Relaxed structures from a DFT study of a vacancy of S in free-standing monolayer MoS2 (2H) under 2% biaxial tension

They can include metastable forms and reference structures, such as a clean host or a free molecule. Learned potentials proposed many of the starting structures, and made any amorphous part.

A slab (Mo36S71, charge -1, net moment 3 μB), relaxed in HSE06:
107
Lattice="19.28 0 0 -9.64 16.697 0 0 0 19" pbc="T T F"
S 3.269 1.841 7.934
S 16.011 1.842 7.934
S -1.623 4.693 7.934
S 1.623 4.693 7.934
S -7.994 15.728 7.934
S 7.993 15.728 7.934
S 0 1.855 8.047
S 6.446 1.85 7.996
S 9.64 1.852 8.009
S 12.835 1.85 7.996
S 4.829 4.643 7.997
S 8.037 4.638 8.008
S 11.243 4.638 8.008
S 14.451 4.643 7.997
S -3.218 7.44 7.996
S 0 7.438 7.995
S 3.218 7.44 7.996
S 6.428 7.424 8.008
S 9.64 7.421 8.013
S 12.852 7.424 8.008
S -4.817 10.205 8.009
S -1.606 10.212 8.006
S 1.606 10.211 8.006
S 4.817 10.205 8.009
S 8.031 10.201 8.008
S 11.249 10.201 8.008
S -6.412 12.973 7.996
S -3.206 12.984 8.006
S 0 12.987 8.01
S 3.206 12.983 8.006
S 6.412 12.973 7.996
S 9.64 12.976 7.997
S -4.805 15.761 7.995
S -1.6 15.765 8.006
S 1.6 15.765 8.006
S 4.805 15.761 7.995
Mo 1.686 2.828 9.41
Mo 17.595 2.828 9.41
Mo 9.64 16.606 9.41
Mo 3.213 0 9.5
Mo 16.067 0 9.499
Mo 4.831 2.773 9.51
Mo 8.035 2.781 9.535
Mo 11.245 2.781 9.535
Mo 14.45 2.773 9.509
Mo -3.21 5.58 9.509
Mo 0 5.566 9.499
Mo 3.21 5.58 9.51
Mo 6.428 5.566 9.531
Mo 9.64 5.564 9.538
Mo 12.852 5.567 9.531
Mo 8.032 8.349 9.538
Mo 11.248 8.349 9.538
Mo -4.819 8.351 9.535
Mo -1.608 8.355 9.527
Mo 1.608 8.355 9.528
Mo 4.819 8.351 9.535
Mo -6.424 11.131 9.535
Mo -3.21 11.133 9.537
Mo 0 11.133 9.537
Mo 3.21 11.133 9.537
Mo 6.424 11.131 9.535
Mo 9.64 11.13 9.531
Mo -8.019 13.91 9.509
Mo -4.815 13.909 9.528
Mo -1.605 13.913 9.537
Mo 1.605 13.913 9.537
Mo 4.815 13.909 9.528
Mo 8.019 13.91 9.51
Mo -3.206 16.695 9.527
Mo 0 16.693 9.537
Mo 3.207 16.695 9.528
S 3.175 1.862 11.013
S 16.105 1.862 11.013
S -1.593 4.602 11.013
S 1.593 4.602 11.013
S 4.808 4.631 11.038
S 14.472 4.631 11.038
S 0 7.409 11.042
S 9.64 13.001 11.038
S -8.058 15.799 11.013
S -4.83 15.775 11.042
S 4.83 15.775 11.042
S 8.057 15.799 11.013
S 6.421 1.853 11.055
S 9.64 1.853 11.064
S 12.859 1.853 11.055
S 8.03 4.636 11.062
S 11.25 4.636 11.063
S -3.208 7.417 11.055
S 3.208 7.417 11.055
S 6.423 7.419 11.063
S 9.64 7.421 11.065
S 12.857 7.419 11.063
S -4.818 10.205 11.064
S -1.605 10.202 11.064
S 1.605 10.202 11.064
S 4.818 10.205 11.064
S 8.034 10.208 11.062
S 11.246 10.208 11.062
S -6.427 12.993 11.055
S -3.214 12.989 11.064
S 0 12.986 11.066
S 3.214 12.988 11.064
S 6.427 12.993 11.055
S -1.609 15.769 11.064
S 1.609 15.769 11.064

A slab (Mo36S71, charge -1, net moment 1 μB), relaxed in HSE06:
107
Lattice="19.28 0 0 -9.64 16.697 0 0 0 19" pbc="T T F"
S -0.01 1.85 7.94
S 16.045 1.847 7.944
S -1.619 4.671 7.927
S -8.01 15.741 7.929
S 8.016 15.754 7.944
S 3.214 1.864 7.952
S 6.426 1.858 8.005
S 9.637 1.857 8.015
S 12.846 1.854 8.001
S 1.615 4.634 7.951
S 4.819 4.637 8.007
S 8.03 4.638 8.019
S 11.243 4.638 8.015
S 14.455 4.642 7.995
S -3.217 7.432 7.993
S 0.004 7.432 7.987
S 3.216 7.418 8.004
S 6.425 7.418 8.019
S 9.637 7.419 8.02
S 12.851 7.422 8.011
S -4.819 10.205 8.007
S -1.605 10.209 8.001
S 1.61 10.207 8.005
S 4.82 10.201 8.016
S 8.032 10.2 8.016
S 11.247 10.201 8.012
S -6.419 12.978 7.995
S -3.208 12.986 8.002
S 0.003 12.988 8.007
S 3.213 12.985 8.009
S 6.423 12.98 8.002
S 9.641 12.98 7.997
S -4.808 15.766 7.989
S -1.602 15.77 8.006
S 1.605 15.769 8.009
S 4.814 15.765 7.997
Mo -1.606 2.823 9.409
Mo 1.58 2.768 9.445
Mo -9.604 16.678 9.41
Mo 3.2 0.007 9.489
Mo 6.425 0 9.527
Mo 9.64 -0.001 9.539
Mo 12.856 0.001 9.53
Mo 16.079 0.007 9.499
Mo 4.802 2.778 9.521
Mo 8.026 2.781 9.542
Mo 11.249 2.781 9.539
Mo 14.469 2.781 9.509
Mo -3.203 5.568 9.507
Mo 0 5.551 9.488
Mo 3.2 5.553 9.52
Mo 6.419 5.561 9.543
Mo 9.638 5.563 9.546
Mo 12.857 5.565 9.534
Mo -4.816 8.349 9.533
Mo -1.606 8.349 9.521
Mo 1.606 8.347 9.526
Mo 4.815 8.343 9.542
Mo 8.031 8.348 9.547
Mo 11.248 8.349 9.542
Mo -6.424 11.134 9.534
Mo -3.21 11.133 9.532
Mo 0.001 11.131 9.532
Mo 3.212 11.131 9.539
Mo 6.427 11.134 9.54
Mo 9.642 11.134 9.535
Mo -8.026 13.922 9.509
Mo -4.819 13.914 9.523
Mo -1.606 13.915 9.533
Mo 1.608 13.915 9.537
Mo 4.822 13.916 9.531
Mo 8.036 13.923 9.51
S 3.131 1.844 11.017
S 16.144 1.872 10.999
S -1.57 4.595 11.012
S 1.556 4.572 11.017
S 14.481 4.631 11.042
S -3.202 7.41 11.05
S -0.001 7.398 11.035
S 9.644 13.009 11.044
S -8.052 15.824 11.014
S -4.84 15.78 11.036
S 4.841 15.782 11.045
S 8.086 15.829 11
S 6.404 1.851 11.059
S 9.639 1.853 11.067
S 12.874 1.856 11.055
S 4.797 4.625 11.056
S 8.026 4.633 11.071
S 11.254 4.636 11.067
S 3.197 7.403 11.058
S 6.419 7.416 11.072
S 9.641 7.421 11.073
S 12.862 7.419 11.064
S -4.815 10.205 11.06
S -1.605 10.199 11.056
S 1.604 10.198 11.06
S 4.817 10.203 11.068
S 8.035 10.211 11.069
S 11.249 10.211 11.065
S -6.43 13.001 11.052
S -3.216 12.99 11.057
S 0 12.986 11.062
S 3.217 12.99 11.064
S 6.438 13.004 11.056
S -1.613 15.77 11.061
S 1.612 15.771 11.063

A slab (Mo36S71, charge -2, net moment 2 μB), relaxed in r2SCAN+rVV10:
107
Lattice="19.4144 0 0 -9.7072 16.8134 0 0 0 19" pbc="T T F"
S 0 1.867 7.908
S 3.264 1.855 7.93
S 16.153 1.857 7.931
S -1.621 4.699 7.932
S 1.621 4.698 7.932
S -8.066 15.862 7.932
S 8.065 15.861 7.931
S 6.481 1.865 7.999
S 9.708 1.866 8.016
S 12.935 1.865 8
S 4.855 4.671 7.997
S 8.09 4.669 8.019
S 11.324 4.67 8.019
S 14.559 4.672 7.998
S -3.238 7.482 8
S -0.001 7.495 7.985
S 3.237 7.481 8
S 6.471 7.474 8.019
S 9.707 7.473 8.025
S 12.943 7.474 8.019
S -4.852 10.276 8.017
S -1.618 10.283 8.009
S 1.617 10.283 8.009
S 4.852 10.275 8.017
S 8.088 10.275 8.019
S 11.326 10.275 8.019
S -6.464 13.071 8
S -3.228 13.072 8.009
S 0 13.076 8.012
S 3.227 13.072 8.008
S 6.464 13.071 8
S 9.707 13.076 7.998
S -4.833 15.867 7.984
S -1.61 15.874 8.008
S 1.61 15.874 8.008
S 4.833 15.867 7.984
Mo 1.624 2.801 9.401
Mo 17.793 2.804 9.402
Mo 9.706 16.808 9.401
Mo 3.237 0.001 9.489
Mo 16.178 -0.001 9.489
Mo 4.842 2.791 9.513
Mo 8.086 2.797 9.548
Mo 11.329 2.797 9.548
Mo 14.574 2.792 9.514
Mo -3.221 5.599 9.514
Mo -0.001 5.603 9.491
Mo 3.221 5.598 9.514
Mo 6.464 5.6 9.545
Mo 12.95 5.6 9.546
Mo -4.848 8.406 9.549
Mo -1.615 8.411 9.534
Mo 1.614 8.41 9.534
Mo 4.847 8.405 9.549
Mo -6.469 11.215 9.549
Mo -3.232 11.211 9.549
Mo 0 11.211 9.547
Mo 3.232 11.21 9.549
Mo 6.469 11.214 9.549
Mo 9.707 11.218 9.546
Mo -8.087 14.027 9.514
Mo -4.848 14.012 9.533
Mo -1.616 14.009 9.547
Mo 1.615 14.009 9.546
Mo 4.847 14.011 9.533
Mo 8.086 14.026 9.514
Mo -3.233 16.808 9.533
Mo 0 16.809 9.548
Mo 3.234 16.807 9.533
Mo 9.707 5.602 9.557
Mo 8.087 8.408 9.557
Mo 11.327 8.408 9.557
S 3.152 1.863 11.011
S 16.265 1.863 11.01
S -1.572 4.598 11.011
S 1.571 4.596 11.009
S -8.129 15.957 11.008
S 8.127 15.955 11.01
S 6.448 1.862 11.069
S 9.708 1.864 11.083
S 12.968 1.862 11.069
S 4.825 4.653 11.056
S 8.079 4.664 11.085
S 11.335 4.665 11.085
S 14.59 4.653 11.057
S -3.219 7.454 11.07
S 0 7.451 11.052
S 3.218 7.453 11.069
S 6.461 7.466 11.085
S 9.707 7.473 11.092
S 12.952 7.467 11.085
S -4.85 10.277 11.084
S -1.616 10.27 11.08
S 1.615 10.269 11.08
S 4.85 10.276 11.084
S 8.089 10.286 11.085
S 11.325 10.287 11.085
S -6.478 13.101 11.069
S -3.238 13.081 11.08
S 0 13.077 11.084
S 3.238 13.081 11.08
S 6.477 13.1 11.069
S 9.707 13.111 11.057
S -4.871 15.89 11.051
S -1.623 15.879 11.079
S 1.623 15.879 11.079
S 4.871 15.889 11.051

A slab (Mo36S71, charge -2), relaxed in r2SCAN+rVV10:
107
Lattice="19.4144 0 0 -9.7072 16.8134 0 0 0 19" pbc="T T F"
S 0.004 1.874 7.909
S 3.284 1.862 7.913
S 16.156 1.868 7.932
S 1.634 4.707 7.918
S 8.084 15.866 7.938
S 6.489 1.868 7.987
S 9.712 1.867 8.005
S 12.937 1.865 7.996
S -1.609 4.639 7.966
S 4.872 4.68 7.98
S 8.105 4.674 8.008
S 11.335 4.67 8.017
S 14.568 4.661 8.009
S -3.233 7.454 8.012
S -0.002 7.477 7.983
S 3.244 7.484 7.988
S 6.483 7.485 8.009
S 9.718 7.48 8.023
S 12.95 7.47 8.027
S -4.859 10.273 8.025
S -1.624 10.27 8.011
S 1.613 10.276 8
S 4.856 10.278 8.007
S 8.095 10.286 8.018
S 11.326 10.285 8.028
S -6.487 13.09 8.013
S -3.242 13.072 8.01
S -0.009 13.07 8.002
S 3.224 13.068 7.996
S 6.469 13.076 7.998
S 9.703 13.092 8.011
S -8.114 15.906 7.968
S -4.847 15.873 7.98
S -1.617 15.872 7.999
S 1.605 15.872 7.995
S 4.825 15.862 7.967
Mo 17.788 2.69 9.448
Mo 1.657 2.811 9.355
Mo 3.239 0.031 9.488
Mo 19.318 0.063 9.458
Mo 4.853 2.797 9.498
Mo 8.093 2.8 9.537
Mo 11.331 2.795 9.543
Mo 14.57 2.781 9.523
Mo -3.215 5.567 9.531
Mo 0.025 5.587 9.492
Mo 3.232 5.601 9.498
Mo 6.478 5.608 9.53
Mo -1.609 8.394 9.537
Mo 1.614 8.402 9.525
Mo 4.854 8.409 9.538
Mo -0.004 11.205 9.539
Mo 3.231 11.208 9.537
Mo 6.469 11.219 9.545
Mo -4.858 14.025 9.536
Mo -1.622 14.008 9.539
Mo 1.61 14.005 9.532
Mo 4.844 14.01 9.523
Mo 8.079 14.033 9.526
Mo -8.111 14.05 9.533
Mo -3.238 16.811 9.523
Mo -0.002 16.809 9.536
Mo 3.229 16.805 9.522
Mo 6.461 16.809 9.477
Mo 9.718 5.605 9.551
Mo 12.957 5.592 9.552
Mo -4.844 8.396 9.556
Mo 8.095 8.416 9.552
Mo 11.332 8.412 9.561
Mo -6.475 11.224 9.556
Mo -3.236 11.208 9.55
Mo 9.704 11.23 9.554
S 16.242 1.815 11.046
S 3.159 1.891 10.997
S -1.554 4.55 11.007
S 1.601 4.581 10.992
S 4.839 4.66 11.039
S -4.878 15.903 11.049
S 4.858 15.882 11.04
S -8.156 16.001 11.009
S 8.077 15.967 11.047
S 6.455 1.866 11.058
S 9.706 1.861 11.074
S 12.958 1.852 11.067
S 14.59 4.64 11.071
S 8.086 4.668 11.074
S 11.336 4.66 11.084
S -3.21 7.44 11.076
S 0.008 7.436 11.051
S 3.226 7.455 11.059
S 6.468 7.47 11.074
S 9.711 7.475 11.089
S 12.955 7.463 11.09
S -4.852 10.276 11.087
S -1.615 10.263 11.076
S 1.615 10.264 11.069
S 4.848 10.276 11.075
S 8.086 10.29 11.086
S 11.324 10.292 11.091
S -6.486 13.117 11.076
S -3.243 13.084 11.075
S -0.004 13.074 11.073
S 3.232 13.078 11.066
S 6.466 13.101 11.068
S 9.697 13.121 11.074
S -1.627 15.88 11.068
S 1.617 15.874 11.065

A slab (Mo36S71, charge +1, net moment 1 μB), relaxed in HSE06:
107
Lattice="19.28 0 0 -9.64 16.697 0 0 0 19" pbc="T T F"
S 3.219 1.889 7.947
S 16.061 1.889 7.947
S -1.639 4.627 7.947
S 1.639 4.626 7.947
S -8.06 15.747 7.947
S 8.06 15.747 7.947
S 0 1.855 8.045
S 6.429 1.864 7.982
S 9.64 1.861 7.987
S 12.851 1.864 7.983
S 4.83 4.644 7.991
S 8.036 4.642 7.992
S 11.244 4.642 7.992
S 14.45 4.644 7.991
S -3.222 7.418 7.983
S 0 7.405 7.976
S 3.222 7.418 7.983
S 6.431 7.421 7.992
S 9.64 7.421 7.996
S 12.848 7.421 7.993
S -4.825 10.201 7.987
S -1.609 10.199 7.979
S 1.609 10.199 7.979
S 4.825 10.201 7.987
S 8.036 10.199 7.992
S 11.244 10.199 7.992
S -6.433 12.98 7.982
S -3.219 12.987 7.979
S 0 12.986 7.978
S 3.219 12.987 7.979
S 6.433 12.98 7.983
S 9.64 12.975 7.991
S -4.833 15.777 7.976
S -1.61 15.774 7.979
S 1.61 15.774 7.979
S 4.833 15.777 7.976
Mo 3.176 0.022 9.481
Mo 6.419 0.007 9.505
Mo 9.64 0.001 9.509
Mo 12.861 0.007 9.505
Mo 16.104 0.022 9.481
Mo 1.635 2.799 9.469
Mo 4.82 2.785 9.514
Mo 8.032 2.785 9.517
Mo 11.248 2.785 9.517
Mo 14.46 2.785 9.514
Mo 17.645 2.799 9.469
Mo 0 5.522 9.481
Mo 3.215 5.564 9.514
Mo 6.43 5.567 9.523
Mo 9.64 5.566 9.524
Mo 12.85 5.568 9.523
Mo 16.065 5.565 9.514
Mo -1.609 8.338 9.505
Mo 1.609 8.338 9.505
Mo 4.821 8.347 9.517
Mo 8.033 8.348 9.524
Mo 11.246 8.348 9.524
Mo 14.459 8.347 9.517
Mo -3.215 11.13 9.509
Mo 0 11.127 9.505
Mo 3.215 11.131 9.509
Mo 6.429 11.131 9.517
Mo 9.64 11.127 9.523
Mo 12.851 11.131 9.517
Mo -4.83 13.917 9.505
Mo -1.611 13.916 9.505
Mo 1.61 13.916 9.505
Mo 4.83 13.917 9.505
Mo 8.035 13.913 9.514
Mo 11.245 13.913 9.514
Mo 9.64 16.664 9.469
S 3.173 1.859 11.015
S 6.424 1.852 11.041
S 9.64 1.852 11.043
S 12.856 1.852 11.041
S 16.107 1.859 11.016
S -1.59 4.601 11.015
S 1.59 4.601 11.015
S 4.821 4.638 11.045
S 14.459 4.639 11.045
S -3.209 7.42 11.042
S 0 7.387 11.019
S 3.209 7.42 11.041
S -4.817 10.205 11.043
S -1.604 10.197 11.034
S 1.604 10.197 11.034
S 4.817 10.205 11.043
S -6.425 12.99 11.041
S -3.218 12.992 11.033
S 0 12.986 11.031
S 3.218 12.992 11.034
S 6.425 12.991 11.041
S 9.64 12.985 11.045
S -8.057 15.802 11.015
S -4.849 15.786 11.018
S -1.613 15.77 11.033
S 1.613 15.77 11.033
S 4.849 15.786 11.019
S 8.057 15.802 11.016
S 8.034 4.636 11.052
S 11.246 4.636 11.052
S 6.425 7.422 11.052
S 9.64 7.421 11.053
S 12.855 7.423 11.052
S 8.031 10.204 11.052
S 11.249 10.204 11.052

A slab (Mo36S71, charge -1, net moment 1 μB), relaxed in HSE06:
107
Lattice="19.28 0 0 -9.64 16.697 0 0 0 19" pbc="T T F"
S 3.248 1.849 7.93
S 16.033 1.848 7.929
S 0 1.866 7.941
S -1.609 4.66 7.945
S 1.611 4.657 7.947
S 6.439 1.852 7.995
S 9.641 1.853 8.007
S 12.843 1.851 7.995
S 4.825 4.639 7.997
S 8.036 4.638 8.01
S 11.245 4.638 8.01
S 14.456 4.639 7.996
S -3.215 7.427 8.001
S 0.001 7.427 7.998
S 3.217 7.426 8.002
S 6.429 7.423 8.014
S 9.641 7.423 8.018
S 12.853 7.423 8.014
S -4.821 10.205 8.014
S -1.606 10.205 8.009
S 1.609 10.205 8.01
S 4.823 10.205 8.015
S 8.035 10.206 8.018
S 11.247 10.207 8.017
S -6.429 12.986 8.005
S -3.21 12.982 8.006
S 0.001 12.983 8.009
S 3.213 12.982 8.007
S 6.431 12.986 8.005
S 9.641 12.989 8.007
S -8.041 15.765 7.953
S -4.811 15.76 7.989
S -1.602 15.764 8.003
S 1.604 15.764 8.003
S 4.813 15.76 7.99
S 8.043 15.765 7.954
Mo 0.002 0.031 9.448
Mo 1.642 2.758 9.413
Mo 17.639 2.763 9.411
Mo 3.202 0.007 9.49
Mo 16.081 0.007 9.491
Mo 4.818 2.772 9.509
Mo 8.033 2.779 9.534
Mo 11.248 2.779 9.534
Mo 14.463 2.772 9.509
Mo -3.206 5.559 9.51
Mo 0.001 5.551 9.5
Mo 3.208 5.557 9.511
Mo 6.426 5.562 9.534
Mo 9.641 5.564 9.541
Mo 12.856 5.562 9.533
Mo -4.817 8.347 9.538
Mo -1.605 8.346 9.53
Mo 1.607 8.345 9.531
Mo 4.819 8.346 9.539
Mo 8.034 8.35 9.545
Mo 11.248 8.35 9.544
Mo -6.427 11.138 9.541
Mo -3.211 11.131 9.539
Mo 0.001 11.129 9.538
Mo 3.214 11.131 9.539
Mo 6.429 11.138 9.542
Mo 9.641 11.139 9.542
Mo -8.037 13.932 9.521
Mo -4.82 13.915 9.527
Mo -1.606 13.912 9.534
Mo 1.608 13.912 9.534
Mo 4.822 13.914 9.528
Mo 8.039 13.932 9.521
Mo -3.212 16.695 9.523
Mo 0.001 16.693 9.533
Mo 3.214 16.695 9.523
S 3.159 1.842 11.016
S 16.123 1.845 11.014
S -1.582 4.564 11.001
S 1.583 4.562 11.001
S 4.804 4.623 11.044
S 14.477 4.624 11.043
S 0.001 7.397 11.045
S -8.063 15.845 11.019
S -4.838 15.78 11.036
S 4.84 15.78 11.037
S 8.066 15.845 11.018
S 6.413 1.851 11.052
S 9.641 1.851 11.061
S 12.868 1.851 11.052
S 8.029 4.632 11.064
S 11.253 4.632 11.064
S -3.203 7.403 11.055
S 3.205 7.402 11.056
S 6.422 7.415 11.067
S 9.641 7.42 11.071
S 12.86 7.415 11.066
S -4.818 10.205 11.066
S -1.605 10.197 11.064
S 1.607 10.197 11.064
S 4.82 10.204 11.067
S 8.034 10.211 11.071
S 11.248 10.211 11.07
S -6.433 13.007 11.058
S -3.216 12.99 11.061
S 0.001 12.986 11.063
S 3.218 12.99 11.062
S 6.436 13.007 11.059
S 9.641 13.012 11.056
S -1.611 15.769 11.058
S 1.613 15.77 11.058

A slab (Mo36S71, charge -2), relaxed in HSE06:
107
Lattice="19.28 0 0 -9.64 16.697 0 0 0 19" pbc="T T F"
S 16.008 1.844 7.922
S -0.01 1.863 7.909
S 3.233 1.856 7.948
S -1.626 4.691 7.924
S 6.428 1.856 8.012
S 9.633 1.855 8.02
S 12.831 1.854 7.999
S 1.597 4.592 7.99
S 4.809 4.63 8.026
S 8.02 4.639 8.033
S 11.229 4.642 8.022
S 14.438 4.65 7.989
S -3.223 7.44 7.999
S 0.002 7.424 7.998
S 3.208 7.403 8.028
S 6.417 7.42 8.043
S 9.627 7.429 8.038
S 12.841 7.434 8.021
S -4.824 10.21 8.02
S -1.601 10.205 8.013
S 1.614 10.199 8.026
S 4.823 10.202 8.04
S 8.03 10.214 8.043
S 11.239 10.215 8.033
S -6.427 12.986 8.012
S -3.2 12.977 8.008
S 0.011 12.98 8.016
S 3.22 12.982 8.026
S 6.44 13.001 8.028
S 9.641 13.002 8.026
S -4.786 15.75 7.977
S -8.027 15.755 7.951
S -1.592 15.762 8.008
S 1.607 15.763 8.013
S 4.817 15.765 7.997
S 8.07 15.802 7.991
Mo 17.629 2.804 9.345
Mo 12.855 0 9.531
Mo 16.066 0.033 9.497
Mo 0.123 0.081 9.465
Mo 1.605 2.636 9.461
Mo 4.806 2.764 9.534
Mo 11.241 2.781 9.543
Mo 14.453 2.783 9.499
Mo -0.028 5.548 9.498
Mo 3.191 5.53 9.537
Mo -3.217 5.57 9.499
Mo 12.845 5.57 9.535
Mo -1.606 8.346 9.531
Mo 1.599 8.337 9.545
Mo -4.821 8.354 9.542
Mo -3.208 11.13 9.542
Mo 0.003 11.128 9.546
Mo -8.025 13.937 9.534
Mo -4.808 13.911 9.527
Mo -1.598 13.909 9.538
Mo 1.611 13.912 9.546
Mo 4.825 13.927 9.545
Mo 8.053 13.952 9.538
Mo -6.408 16.687 9.479
Mo -3.204 16.688 9.527
Mo 0.003 16.692 9.542
Mo 8.026 2.777 9.55
Mo 6.411 5.556 9.562
Mo 9.629 5.567 9.558
Mo 4.807 8.34 9.565
Mo 8.025 8.354 9.569
Mo 11.241 8.358 9.558
Mo -6.425 11.141 9.55
Mo 3.213 11.131 9.558
Mo 6.428 11.147 9.565
Mo 9.64 11.151 9.562
S 16.143 1.888 10.993
S 1.537 4.505 11.002
S -1.598 4.552 10.991
S 14.473 4.63 11.035
S -0.011 7.384 11.05
S -4.821 15.77 11.037
S 4.846 15.796 11.049
S 8.112 15.898 11.003
S 3.154 1.79 11.053
S 6.409 1.838 11.066
S 9.64 1.849 11.073
S 12.871 1.856 11.055
S 4.787 4.611 11.073
S 8.022 4.628 11.084
S 11.249 4.635 11.072
S -3.205 7.405 11.055
S 3.186 7.386 11.077
S 6.413 7.414 11.091
S 9.636 7.423 11.088
S 12.857 7.42 11.072
S -4.815 10.207 11.072
S -1.604 10.193 11.068
S 1.602 10.193 11.077
S 4.816 10.206 11.088
S 8.033 10.22 11.091
S 11.25 10.219 11.084
S -6.421 13.011 11.065
S -3.209 12.987 11.063
S 0.003 12.984 11.071
S 3.22 12.995 11.077
S 6.442 13.028 11.077
S 9.646 13.03 11.074
S -1.605 15.764 11.064
S 1.616 15.772 11.068
S -8.007 15.856 11.053

A slab (Mo36S71, charge -2, net moment 2 μB), relaxed in HSE06:
107
Lattice="19.28 0 0 -9.64 16.697 0 0 0 19" pbc="T T F"
S 3.244 1.839 7.946
S 16.036 1.84 7.946
S 0 1.855 7.918
S -1.608 4.672 7.946
S 1.608 4.671 7.947
S -8.005 15.751 7.947
S 8.004 15.75 7.946
S 6.436 1.851 8.011
S 9.64 1.853 8.026
S 12.844 1.85 8.011
S 4.821 4.638 8.009
S 8.034 4.636 8.027
S 11.246 4.636 8.027
S 14.459 4.638 8.009
S -3.214 7.431 8.011
S 0 7.445 8
S 3.214 7.431 8.011
S 6.425 7.422 8.027
S 9.64 7.421 8.031
S 12.854 7.422 8.027
S -4.818 10.205 8.026
S -1.606 10.212 8.02
S 1.606 10.212 8.02
S 4.818 10.205 8.026
S 8.031 10.204 8.027
S 11.248 10.204 8.027
S -6.418 12.981 8.011
S -3.206 12.983 8.02
S 0 12.986 8.023
S 3.205 12.982 8.02
S 6.418 12.981 8.011
S 9.64 12.986 8.009
S -4.799 15.757 8
S -1.599 15.764 8.02
S 1.599 15.764 8.02
S 4.799 15.757 8
Mo 1.614 2.786 9.406
Mo 17.667 2.787 9.406
Mo 9.639 16.689 9.406
Mo 4.812 2.773 9.519
Mo 8.031 2.778 9.55
Mo 11.25 2.778 9.55
Mo 14.468 2.773 9.519
Mo -3.201 5.563 9.519
Mo 0 5.57 9.5
Mo 3.201 5.563 9.519
Mo 6.421 5.562 9.546
Mo 12.859 5.562 9.546
Mo -4.815 8.348 9.55
Mo 4.814 8.348 9.55
Mo -1.605 8.354 9.539
Mo 1.604 8.354 9.539
Mo -6.424 11.136 9.55
Mo 0 11.134 9.55
Mo 6.424 11.136 9.55
Mo 9.64 11.138 9.546
Mo -8.029 13.926 9.519
Mo -4.814 13.913 9.539
Mo -1.605 13.913 9.55
Mo 1.604 13.912 9.55
Mo 4.813 13.913 9.539
Mo 8.029 13.926 9.519
Mo -6.422 16.695 9.5
Mo -3.209 16.692 9.538
Mo 3.209 16.692 9.539
Mo 6.422 16.694 9.5
Mo 9.64 5.563 9.555
Mo 8.031 8.35 9.555
Mo 11.248 8.35 9.555
Mo -3.21 11.133 9.551
Mo 3.21 11.133 9.551
Mo 0 16.693 9.551
S 3.133 1.852 11.011
S 16.147 1.852 11.01
S -1.564 4.57 11.01
S 1.564 4.569 11.01
S -8.071 15.841 11.009
S 8.07 15.84 11.01
S 6.405 1.851 11.065
S 9.64 1.852 11.077
S 12.875 1.85 11.065
S 4.794 4.623 11.052
S 8.025 4.633 11.077
S 11.255 4.633 11.077
S 14.486 4.623 11.052
S -3.199 7.404 11.065
S 0 7.405 11.051
S 3.199 7.404 11.065
S 6.418 7.416 11.077
S 9.64 7.421 11.082
S 12.861 7.416 11.077
S -4.817 10.205 11.077
S -1.605 10.2 11.076
S 1.604 10.2 11.076
S 4.817 10.205 11.077
S 8.033 10.213 11.077
S 11.246 10.213 11.077
S -6.434 13.007 11.065
S -3.215 12.99 11.076
S 0 12.986 11.079
S 3.215 12.989 11.076
S 6.433 13.007 11.065
S 9.64 13.017 11.052
S -4.833 15.777 11.051
S -1.61 15.769 11.076
S 1.61 15.769 11.076
S 4.833 15.777 11.051

A slab (Mo36S71, charge +1, net moment 1 μB), relaxed in rev-vdW-DF2:
107
Lattice="19.4005 0 0 -9.7003 16.8013 0 0 0 19" pbc="T T F"
S 0 1.867 7.912
S 3.221 1.89 7.933
S 16.18 1.89 7.934
S -1.631 4.644 7.934
S 1.631 4.644 7.934
S -8.11 15.867 7.934
S 8.11 15.867 7.934
S 6.462 1.875 7.98
S 9.7 1.873 7.988
S 12.939 1.875 7.981
S 4.852 4.668 7.983
S 8.084 4.67 7.994
S 11.317 4.67 7.994
S 14.549 4.668 7.983
S -3.238 7.459 7.981
S 0 7.46 7.966
S 3.237 7.459 7.981
S 6.469 7.466 7.994
S 9.7 7.467 7.999
S 12.931 7.466 7.994
S -4.855 10.264 7.987
S -1.62 10.263 7.977
S 1.62 10.264 7.977
S 4.855 10.265 7.987
S 8.086 10.266 7.994
S 11.315 10.266 7.994
S -6.476 13.068 7.98
S -3.238 13.067 7.977
S 0 13.068 7.975
S 3.238 13.067 7.977
S 6.476 13.068 7.98
S 9.7 13.066 7.983
S -4.857 15.872 7.965
S -1.619 15.873 7.977
S 1.619 15.873 7.977
S 4.857 15.872 7.966
Mo 0 0.045 9.457
Mo 3.2 0.019 9.482
Mo 6.457 0.004 9.518
Mo 9.7 0.001 9.525
Mo 12.944 0.004 9.518
Mo 16.2 0.019 9.483
Mo -1.578 2.778 9.457
Mo 1.578 2.777 9.457
Mo 4.831 2.799 9.519
Mo 8.078 2.8 9.534
Mo 11.323 2.8 9.534
Mo 14.57 2.799 9.519
Mo -3.222 5.585 9.52
Mo 0 5.562 9.483
Mo 3.222 5.584 9.519
Mo 6.461 5.597 9.538
Mo 9.7 5.599 9.543
Mo 12.939 5.597 9.538
Mo -4.847 8.396 9.534
Mo -1.615 8.39 9.518
Mo 1.615 8.39 9.518
Mo 4.847 8.396 9.534
Mo 8.082 8.401 9.543
Mo 11.318 8.402 9.543
Mo -6.469 11.206 9.534
Mo -3.235 11.2 9.525
Mo 0 11.197 9.52
Mo 3.235 11.2 9.525
Mo 6.469 11.206 9.534
Mo 9.7 11.207 9.538
Mo -8.092 14.019 9.519
Mo -4.859 14.008 9.518
Mo -1.62 14.003 9.52
Mo 1.62 14.003 9.52
Mo 4.859 14.008 9.518
Mo 8.092 14.019 9.519
S 3.151 1.862 11.029
S 16.25 1.862 11.03
S -1.571 4.598 11.03
S 1.571 4.598 11.029
S 0 7.431 11.049
S -8.121 15.942 11.029
S -4.882 15.886 11.048
S 4.882 15.886 11.049
S 8.121 15.942 11.03
S 6.446 1.863 11.069
S 9.7 1.863 11.076
S 12.954 1.863 11.069
S 4.834 4.657 11.071
S 8.078 4.662 11.084
S 11.322 4.662 11.084
S 14.567 4.658 11.071
S -3.22 7.452 11.069
S 3.22 7.452 11.069
S 6.46 7.465 11.084
S 9.7 7.467 11.088
S 12.941 7.465 11.084
S -4.847 10.27 11.076
S -1.614 10.26 11.065
S 1.614 10.26 11.065
S 4.847 10.27 11.076
S 8.082 10.275 11.084
S 11.319 10.275 11.084
S -6.474 13.088 11.069
S -3.239 13.074 11.065
S 0 13.068 11.064
S 3.238 13.074 11.065
S 6.473 13.088 11.069
S 9.7 13.087 11.071
S -1.625 15.869 11.065
S 1.625 15.869 11.065
